Relaxed surfaces of MgSiN2 (Pna21)

Miller indices refer to the conventional cell with roughly a = 5.3 Å, b = 6.5 Å, c = 5.0 Å. A slab's termination, or an adsorbate's site, needn't be the most stable one. Unless it was free, the lattice is the bulk crystal's, which may come from another functional.

A (010) slab with CO added as an adsorbate (1 C, 16 Mg, 32 N, 1 O and 16 Si atoms), relaxed in r2SCAN+rVV10 with the first 32 atoms held:
66
Lattice="4.9768 5.2634 0 -4.9768 5.2634 0 0 0 25.9962" pbc="T T F"
N -0.411 4.715 5.92
N -0.411 9.978 5.92
Mg -2.436 4.786 6.072
Mg 2.54 4.786 6.072
N 1.767 2.889 6.321
N 1.767 8.152 6.321
Si 0.142 3.259 6.416
Si 0.142 8.522 6.416
N -0.717 2.335 7.544
N -0.717 7.599 7.544
Mg 0.01 0.461 7.648
Mg 0.01 5.725 7.648
Si -2.45 7.495 7.717
Si 2.526 7.495 7.717
N -2.874 5.81 7.895
N 2.103 5.81 7.895
N -2.873 3.178 9.144
N 2.104 3.178 9.144
Si -2.425 4.873 9.312
Si 2.552 4.873 9.312
Mg -0.008 3.058 9.385
Mg -0.008 8.321 9.385
N -0.695 4.996 9.502
N 4.282 4.996 9.502
N -3.186 5.497 10.74
N 1.791 5.497 10.74
Si 0.062 0.346 10.932
Si 0.062 5.609 10.932
Mg -2.49 7.426 10.938
Mg 2.487 7.426 10.938
N -0.386 2.029 11.153
N -0.386 7.293 11.153
N -0.382 4.664 12.35
N -0.389 9.923 12.338
Si 0.061 2.978 12.558
Mg -2.484 4.799 12.562
Mg 2.485 4.795 12.56
Si 0.065 8.243 12.56
N 1.787 2.866 12.755
N 1.793 8.133 12.759
N -0.704 2.347 13.985
N -0.693 7.631 13.984
Mg -0.009 0.403 14.108
Mg 0.013 5.712 14.132
Si -2.419 7.501 14.179
Si 2.536 7.513 14.2
N -2.888 5.816 14.351
N 2.127 5.811 14.354
N -2.907 3.199 15.614
N 2.142 3.176 15.596
Mg 0.041 3.126 15.705
Si -2.422 4.884 15.773
Si 2.52 4.877 15.797
N -0.701 4.976 15.91
Mg -0.057 8.26 15.877
N 4.272 4.983 15.986
Si 0.168 0.568 17.111
N 1.811 5.482 17.186
N -3.186 5.62 17.174
Si 0.119 5.604 17.322
Mg 2.165 7.442 17.479
N -0.295 7.213 17.639
Mg -2.384 7.542 17.604
N -0.553 2.042 17.702
C 0.337 2.993 18.159
O -0.259 4.154 18.375

A (010) slab with CO added as an adsorbate (1 C, 16 Mg, 32 N, 1 O and 16 Si atoms), relaxed in r2SCAN+rVV10 with the first 32 atoms held:
66
Lattice="4.9768 5.2634 0 -4.9768 5.2634 0 0 0 25.9962" pbc="T T F"
N -0.411 4.715 5.92
N -0.411 9.978 5.92
Mg -2.436 4.786 6.072
Mg 2.54 4.786 6.072
N 1.767 2.889 6.321
N 1.767 8.152 6.321
Si 0.142 3.259 6.416
Si 0.142 8.522 6.416
N -0.717 2.335 7.544
N -0.717 7.599 7.544
Mg 0.01 0.461 7.648
Mg 0.01 5.725 7.648
Si -2.45 7.495 7.717
Si 2.526 7.495 7.717
N -2.874 5.81 7.895
N 2.103 5.81 7.895
N -2.873 3.178 9.144
N 2.104 3.178 9.144
Si -2.425 4.873 9.312
Si 2.552 4.873 9.312
Mg -0.008 3.058 9.385
Mg -0.008 8.321 9.385
N -0.695 4.996 9.502
N 4.282 4.996 9.502
N -3.186 5.497 10.74
N 1.791 5.497 10.74
Si 0.062 0.346 10.932
Si 0.062 5.609 10.932
Mg -2.49 7.426 10.938
Mg 2.487 7.426 10.938
N -0.386 2.029 11.153
N -0.386 7.293 11.153
N -0.393 4.663 12.34
N -0.377 9.929 12.349
Si 0.054 2.98 12.562
Mg -2.504 4.803 12.578
Mg 2.499 4.786 12.557
Si 0.071 8.243 12.553
N 1.783 2.859 12.76
N 1.795 8.129 12.758
N -0.702 2.384 14
N -0.697 7.605 13.959
Mg -0.02 0.451 14.136
Mg 0.02 5.692 14.092
Si -2.42 7.5 14.183
Si 2.54 7.501 14.2
N 2.132 5.8 14.341
N -2.905 5.819 14.401
N -2.931 3.144 15.61
N 2.196 3.204 15.598
Mg 0.093 3.123 15.766
Si -2.471 4.809 15.797
Si 2.556 4.92 15.811
Mg -0.111 8.387 15.771
N -0.738 4.947 15.896
N 4.291 5.073 16.003
Si 0.107 5.845 17.033
N 1.73 5.563 17.152
Si 0.206 0.455 17.309
N -3.132 5.325 17.297
Mg -2.48 7.362 17.428
N -0.38 7.345 17.534
N 0.179 2.26 17.565
Mg 1.855 7.659 17.682
C -0.685 1.652 18.391
O -1.653 2.163 19

A (010) slab with CO added as an adsorbate (1 C, 16 Mg, 32 N, 1 O and 16 Si atoms), relaxed in r2SCAN+rVV10 with the first 32 atoms held:
66
Lattice="4.9768 5.2634 0 -4.9768 5.2634 0 0 0 25.9962" pbc="T T F"
N -0.411 4.715 5.92
N -0.411 9.978 5.92
Mg -2.436 4.786 6.072
Mg 2.54 4.786 6.072
N 1.767 2.889 6.321
N 1.767 8.152 6.321
Si 0.142 3.259 6.416
Si 0.142 8.522 6.416
N -0.717 2.335 7.544
N -0.717 7.599 7.544
Mg 0.01 0.461 7.648
Mg 0.01 5.725 7.648
Si -2.45 7.495 7.717
Si 2.526 7.495 7.717
N -2.874 5.81 7.895
N 2.103 5.81 7.895
N -2.873 3.178 9.144
N 2.104 3.178 9.144
Si -2.425 4.873 9.312
Si 2.552 4.873 9.312
Mg -0.008 3.058 9.385
Mg -0.008 8.321 9.385
N -0.695 4.996 9.502
N 4.282 4.996 9.502
N -3.186 5.497 10.74
N 1.791 5.497 10.74
Si 0.062 0.346 10.932
Si 0.062 5.609 10.932
Mg -2.49 7.426 10.938
Mg 2.487 7.426 10.938
N -0.386 2.029 11.153
N -0.386 7.293 11.153
N -0.383 4.665 12.349
N -0.388 9.923 12.339
Si 0.06 2.979 12.558
Mg -2.487 4.795 12.562
Mg 2.487 4.795 12.559
Si 0.064 8.243 12.559
N 1.787 2.869 12.763
N 1.791 8.126 12.755
N -0.708 2.351 13.981
N -0.693 7.632 13.985
Mg -0.013 0.408 14.111
Mg 0.017 5.714 14.126
Si -2.418 7.5 14.186
Si 2.534 7.509 14.198
N -2.894 5.817 14.343
N 2.133 5.802 14.361
N -2.93 3.204 15.598
N 2.164 3.157 15.624
Mg 0.038 3.129 15.701
Si -2.446 4.883 15.765
Si 2.549 4.859 15.801
N -0.72 4.973 15.898
Mg -0.058 8.279 15.874
N 4.292 5.007 16.005
Si 0.165 0.648 17.125
N 1.835 5.459 17.186
N -3.188 5.625 17.174
Si 0.152 5.555 17.278
Mg 2.154 7.428 17.442
N -0.548 2.189 17.582
N -0.214 7.175 17.634
Mg -2.244 7.433 17.66
C 0.186 3.246 18.196
O 1.26 2.969 18.768

A (010) slab with CO added as an adsorbate (1 C, 16 Mg, 32 N, 1 O and 16 Si atoms), relaxed in r2SCAN+rVV10 with the first 32 atoms held:
66
Lattice="4.9768 5.2634 0 -4.9768 5.2634 0 0 0 25.9962" pbc="T T F"
N -0.411 4.715 5.92
N -0.411 9.978 5.92
Mg -2.436 4.786 6.072
Mg 2.54 4.786 6.072
N 1.767 2.889 6.321
N 1.767 8.152 6.321
Si 0.142 3.259 6.416
Si 0.142 8.522 6.416
N -0.717 2.335 7.544
N -0.717 7.599 7.544
Mg 0.01 0.461 7.648
Mg 0.01 5.725 7.648
Si -2.45 7.495 7.717
Si 2.526 7.495 7.717
N -2.874 5.81 7.895
N 2.103 5.81 7.895
N -2.873 3.178 9.144
N 2.104 3.178 9.144
Si -2.425 4.873 9.312
Si 2.552 4.873 9.312
Mg -0.008 3.058 9.385
Mg -0.008 8.321 9.385
N -0.695 4.996 9.502
N 4.282 4.996 9.502
N -3.186 5.497 10.74
N 1.791 5.497 10.74
Si 0.062 0.346 10.932
Si 0.062 5.609 10.932
Mg -2.49 7.426 10.938
Mg 2.487 7.426 10.938
N -0.386 2.029 11.153
N -0.386 7.293 11.153
N -0.387 4.661 12.342
N -0.387 9.925 12.343
Si 0.062 2.978 12.565
Mg -2.489 4.792 12.556
Mg 2.486 4.796 12.56
Si 0.063 8.24 12.563
N 1.791 2.868 12.757
N 1.792 8.128 12.756
N -0.694 2.367 13.997
N -0.695 7.625 13.989
Mg -0.004 0.43 14.107
Mg -0.012 5.687 14.109
Si -2.425 7.504 14.185
Si 2.552 7.508 14.188
N -2.871 5.81 14.346
N 2.101 5.812 14.359
N -2.877 3.19 15.598
N 2.112 3.168 15.607
Si -2.458 4.875 15.78
Si 2.534 4.853 15.776
Mg 0.014 8.36 15.825
Mg 0.008 3.09 15.857
N 4.266 4.969 15.944
N -0.723 4.969 15.955
Si 0.131 0.636 17.079
Si 0.161 5.882 17.065
N 1.775 5.486 17.18
N -3.214 5.557 17.169
Mg 2.466 7.42 17.428
Mg -2.367 7.437 17.47
N -0.481 2.071 17.579
N -0.328 7.357 17.567
C 1.4 3.096 19.162
O 0.841 3.562 20.025

A (010) slab (16 Mg, 32 N and 16 Si atoms), relaxed in r2SCAN+rVV10 with the first 32 atoms held:
64
Lattice="4.9768 5.2634 0 -4.9768 5.2634 0 0 0 25.9962" pbc="T T F"
N -0.411 4.715 5.92
N -0.411 9.978 5.92
Mg -2.436 4.786 6.072
Mg 2.54 4.786 6.072
N 1.767 2.889 6.321
N 1.767 8.152 6.321
Si 0.142 3.259 6.416
Si 0.142 8.522 6.416
N -0.717 2.335 7.544
N -0.717 7.599 7.544
Mg 0.01 0.461 7.648
Mg 0.01 5.725 7.648
Si -2.45 7.495 7.717
Si 2.526 7.495 7.717
N -2.874 5.81 7.895
N 2.103 5.81 7.895
N -2.873 3.178 9.144
N 2.104 3.178 9.144
Si -2.425 4.873 9.312
Si 2.552 4.873 9.312
Mg -0.008 3.058 9.385
Mg -0.008 8.321 9.385
N -0.695 4.996 9.502
N 4.282 4.996 9.502
N -3.186 5.497 10.74
N 1.791 5.497 10.74
Si 0.062 0.346 10.932
Si 0.062 5.609 10.932
Mg -2.49 7.426 10.938
Mg 2.487 7.426 10.938
N -0.386 2.029 11.153
N -0.386 7.293 11.153
N -0.386 4.661 12.343
N -0.386 9.924 12.343
Si 0.061 2.977 12.565
Mg -2.49 4.793 12.558
Mg 2.487 4.794 12.559
Si 0.062 8.24 12.565
N 1.79 2.865 12.756
N 1.791 8.127 12.756
N -0.694 2.365 13.997
N -0.695 7.626 13.994
Mg -0.008 0.425 14.114
Mg -0.011 5.687 14.112
Si -2.426 7.503 14.185
Si 2.551 7.505 14.188
N -2.871 5.808 14.352
N 2.103 5.809 14.356
N -2.876 3.179 15.603
N 2.105 3.174 15.604
Si -2.454 4.865 15.781
Si 2.528 4.86 15.78
Mg 0.012 8.354 15.845
Mg 0.007 3.093 15.855
N -0.721 4.968 15.953
N 4.261 4.963 15.951
Si 0.136 0.629 17.082
Si 0.145 5.884 17.08
N -3.212 5.529 17.176
N 1.767 5.508 17.179
Mg -2.417 7.415 17.425
Mg 2.523 7.413 17.433
N -0.429 2.08 17.577
N -0.393 7.345 17.58

A (010) slab (16 Mg, 32 N and 16 Si atoms), relaxed in HSE06+D4 with the first 32 atoms held:
64
Lattice="4.9768 5.2634 0 -4.9768 5.2634 0 0 0 25.9962" pbc="T T F"
N -0.411 4.715 5.92
N -0.411 9.978 5.92
Mg -2.436 4.786 6.072
Mg 2.54 4.786 6.072
N 1.767 2.889 6.321
N 1.767 8.152 6.321
Si 0.142 3.259 6.416
Si 0.142 8.522 6.416
N -0.717 2.335 7.544
N -0.717 7.599 7.544
Mg 0.01 0.461 7.648
Mg 0.01 5.725 7.648
Si -2.45 7.495 7.717
Si 2.526 7.495 7.717
N -2.874 5.81 7.895
N 2.103 5.81 7.895
N -2.873 3.178 9.144
N 2.104 3.178 9.144
Si -2.425 4.873 9.312
Si 2.552 4.873 9.312
Mg -0.008 3.058 9.385
Mg -0.008 8.321 9.385
N -0.695 4.996 9.502
N 4.282 4.996 9.502
N -3.186 5.497 10.74
N 1.791 5.497 10.74
Si 0.062 0.346 10.932
Si 0.062 5.609 10.932
Mg -2.49 7.426 10.938
Mg 2.487 7.426 10.938
N -0.386 2.029 11.153
N -0.386 7.293 11.153
N -0.388 4.661 12.332
N -0.388 9.924 12.332
Si 0.064 2.983 12.55
Mg -2.481 4.793 12.539
Mg 2.496 4.793 12.539
Si 0.064 8.247 12.55
N 1.791 2.878 12.734
N 1.791 8.141 12.734
N -0.694 2.366 13.97
N -0.694 7.63 13.97
Mg 0 0.439 14.074
Mg 0 5.702 14.074
Si -2.422 7.511 14.152
Si 2.554 7.511 14.152
N -2.874 5.821 14.309
N 2.103 5.821 14.309
N -2.874 3.191 15.557
N 2.103 3.191 15.557
Si -2.448 4.873 15.727
Si 2.528 4.873 15.727
Mg 0.016 3.109 15.8
Mg 0.016 8.372 15.8
N -0.717 4.973 15.896
N 4.26 4.973 15.896
Si 0.142 0.64 17.011
Si 0.142 5.903 17.011
N -3.215 5.535 17.112
N 1.762 5.535 17.112
Mg -2.423 7.416 17.35
Mg 2.554 7.416 17.35
N -0.416 2.087 17.506
N -0.416 7.35 17.506

A (010) slab with CO added as an adsorbate (1 C, 16 Mg, 32 N, 1 O and 16 Si atoms), relaxed in HSE06+D4 with the first 32 atoms held:
66
Lattice="4.9768 5.2634 0 -4.9768 5.2634 0 0 0 25.9962" pbc="T T F"
N -0.411 4.715 5.92
N -0.411 9.978 5.92
Mg -2.436 4.786 6.072
Mg 2.54 4.786 6.072
N 1.767 2.889 6.321
N 1.767 8.152 6.321
Si 0.142 3.259 6.416
Si 0.142 8.522 6.416
N -0.717 2.335 7.544
N -0.717 7.599 7.544
Mg 0.01 0.461 7.648
Mg 0.01 5.725 7.648
Si -2.45 7.495 7.717
Si 2.526 7.495 7.717
N -2.874 5.81 7.895
N 2.103 5.81 7.895
N -2.873 3.178 9.144
N 2.104 3.178 9.144
Si -2.425 4.873 9.312
Si 2.552 4.873 9.312
Mg -0.008 3.058 9.385
Mg -0.008 8.321 9.385
N -0.695 4.996 9.502
N 4.282 4.996 9.502
N -3.186 5.497 10.74
N 1.791 5.497 10.74
Si 0.062 0.346 10.932
Si 0.062 5.609 10.932
Mg -2.49 7.426 10.938
Mg 2.487 7.426 10.938
N -0.386 2.029 11.153
N -0.386 7.293 11.153
N -0.384 4.664 12.34
N -0.391 9.922 12.327
Si 0.063 2.983 12.543
Mg -2.476 4.798 12.545
Mg 2.494 4.793 12.542
Si 0.067 8.248 12.546
N 1.786 2.876 12.735
N 1.792 8.143 12.738
N -0.705 2.346 13.96
N -0.692 7.634 13.961
Mg -0.001 0.412 14.074
Mg 0.022 5.726 14.097
Si -2.415 7.506 14.148
Si 2.538 7.518 14.169
N -2.889 5.826 14.311
N 2.127 5.82 14.313
Mg 0.052 3.147 15.647
N -2.907 3.21 15.572
N 2.143 3.186 15.554
Si -2.42 4.891 15.726
Si 2.524 4.884 15.748
Mg -0.049 8.272 15.835
N -0.702 4.981 15.855
N 4.274 4.988 15.938
Si 0.175 0.587 17.041
N 1.81 5.495 17.128
N -3.188 5.625 17.12
Si 0.12 5.61 17.261
Mg 2.18 7.443 17.409
Mg -2.38 7.54 17.538
N -0.543 2.056 17.627
N -0.302 7.212 17.578
C 0.341 2.999 18.092
O -0.241 4.155 18.313

A (010) slab with CO added as an adsorbate (1 C, 16 Mg, 32 N, 1 O and 16 Si atoms), relaxed in HSE06+D4 with the first 32 atoms held:
66
Lattice="4.9768 5.2634 0 -4.9768 5.2634 0 0 0 25.9962" pbc="T T F"
N -0.411 4.715 5.92
N -0.411 9.978 5.92
Mg -2.436 4.786 6.072
Mg 2.54 4.786 6.072
N 1.767 2.889 6.321
N 1.767 8.152 6.321
Si 0.142 3.259 6.416
Si 0.142 8.522 6.416
N -0.717 2.335 7.544
N -0.717 7.599 7.544
Mg 0.01 0.461 7.648
Mg 0.01 5.725 7.648
Si -2.45 7.495 7.717
Si 2.526 7.495 7.717
N -2.874 5.81 7.895
N 2.103 5.81 7.895
N -2.873 3.178 9.144
N 2.104 3.178 9.144
Si -2.425 4.873 9.312
Si 2.552 4.873 9.312
Mg -0.008 3.058 9.385
Mg -0.008 8.321 9.385
N -0.695 4.996 9.502
N 4.282 4.996 9.502
N -3.186 5.497 10.74
N 1.791 5.497 10.74
Si 0.062 0.346 10.932
Si 0.062 5.609 10.932
Mg -2.49 7.426 10.938
Mg 2.487 7.426 10.938
N -0.386 2.029 11.153
N -0.386 7.293 11.153
N -0.396 4.662 12.329
N -0.38 9.928 12.339
Si 0.055 2.985 12.548
Mg 2.507 4.784 12.54
Si 0.072 8.248 12.539
Mg -2.495 4.801 12.56
N 1.781 2.869 12.738
N 1.794 8.139 12.738
N -0.698 7.606 13.935
N -0.704 2.384 13.977
Mg -0.013 0.461 14.103
Mg 0.026 5.704 14.054
Si -2.418 7.504 14.151
Si 2.541 7.505 14.171
N 2.129 5.808 14.302
N -2.906 5.827 14.359
N -2.932 3.153 15.571
N 2.194 3.213 15.555
Mg 0.1 3.142 15.714
Si -2.472 4.816 15.747
Mg -0.101 8.4 15.725
Si 2.558 4.923 15.761
N -0.741 4.952 15.841
N 4.289 5.071 15.951
Si 0.106 5.852 16.965
N 1.722 5.563 17.094
Si 0.208 0.475 17.237
N -3.136 5.344 17.235
Mg -2.469 7.362 17.358
N 0.168 2.264 17.49
N -0.378 7.345 17.468
Mg 1.853 7.645 17.618
C -0.685 1.657 18.317
O -1.65 2.161 18.928
